Relaxed point defects in Gd2Si2O7 (P21/c)

Each is one defect in a periodic cell, named by the atoms that it adds and removes. Nearby atoms may have rearranged, and its site needn't be the most stable one. Unless it was free, the lattice is the bulk crystal's, which may come from another functional.

One interstitial Mn atom (Gd16MnO56Si16, net moment 3 μB), relaxed in r2SCAN with the lattice free:
89
Lattice="6.6256 6.735 -0.0354 6.5653 -6.6748 0.0445 17.1334 0.1508 -12.0038" pbc="T T T"
O 27.539 1.612 -11.646
O 22.446 -0.62 -11.467
O 20.903 1.638 -11.547
O 22.521 6.107 -11.545
O 25.024 -3.273 -11.375
O 25.049 3.419 -11.362
Si 26.006 -2.018 -10.97
Si 19.404 -2.063 -10.918
Si 21.883 -6.054 -10.637
Si 21.893 0.646 -10.649
Gd 23.021 4.212 -10.393
Gd 23.003 -2.479 -10.319
O 18.447 -1 -10.168
O 25.053 -0.987 -10.161
Gd 25.406 1.333 -10.159
Gd 18.826 1.312 -10.143
O 20.675 4.131 -10.125
O 20.64 -2.593 -10.038
O 16.459 1.583 -9.997
O 23.052 1.594 -9.974
O 14.34 0.199 -9.459
O 20.922 0.213 -9.424
O 17.995 3.555 -8.583
O 17.964 -3.156 -8.547
O 15.845 -1.742 -8.023
O 22.447 -1.7 -7.987
O 18.253 -5.965 -7.864
Gd 13.479 -2.013 -7.893
O 18.276 0.757 -7.905
Gd 20.085 -2.037 -7.813
O 13.858 2.343 -7.795
O 20.467 2.37 -7.823
Gd 15.905 0.844 -7.673
Gd 22.503 0.876 -7.66
Si 17.025 4.007 -7.372
Si 16.982 -2.71 -7.346
Si 12.905 1.284 -7.031
Si 19.517 1.313 -7.049
O 13.911 0.062 -6.594
O 20.489 0.072 -6.576
O 16.408 2.775 -6.551
O 16.393 -3.941 -6.504
O 11.386 -1.804 -6.377
O 17.963 -1.771 -6.388
O 18.997 2.095 -5.677
O 13.934 -2.419 -5.566
O 12.366 2.001 -5.63
O 13.963 4.143 -5.483
O 9.911 0.188 -5.424
O 16.478 0.216 -5.403
Si 17.419 -1.06 -4.997
Si 10.901 -1.041 -4.991
Si 13.394 -3.665 -4.75
Si 13.335 2.928 -4.653
Gd 7.923 -0.665 -4.342
Gd 14.444 -0.572 -4.319
Gd 16.755 2.4 -4.257
O 9.953 -2.072 -4.174
O 16.466 -2.113 -4.232
O 7.97 2.027 -4.155
Gd 10.286 2.272 -4.234
O 12.114 -0.527 -4.081
O 12.112 6.045 -4.123
O 14.468 1.945 -3.982
O 12.424 -3.375 -3.464
O 12.351 3.327 -3.43
Mn 5.946 1.113 -3.34
O 15.929 -0.096 -2.515
O 9.363 -0.043 -2.495
O 9.824 2.804 -1.95
O 9.687 -3.963 -1.88
O 7.253 -1.548 -1.918
O 13.816 -1.439 -1.945
Gd 4.836 -1.388 -1.8
Gd 11.474 -1.17 -1.832
O 11.934 1.114 -1.783
Gd 7.346 -4.081 -1.587
O 5.121 0.909 -1.602
Gd 7.51 2.726 -1.647
Si 8.353 -0.494 -1.301
Si 8.411 6.175 -1.322
Si 4.294 2.147 -0.975
Si 10.979 2.163 -1.025
O 5.343 3.361 -0.634
O 5.335 -3.339 -0.518
O 7.818 -5.977 -0.4
O 9.378 -1.429 -0.354
O 7.825 0.744 -0.424
O 2.766 -1.517 -0.341
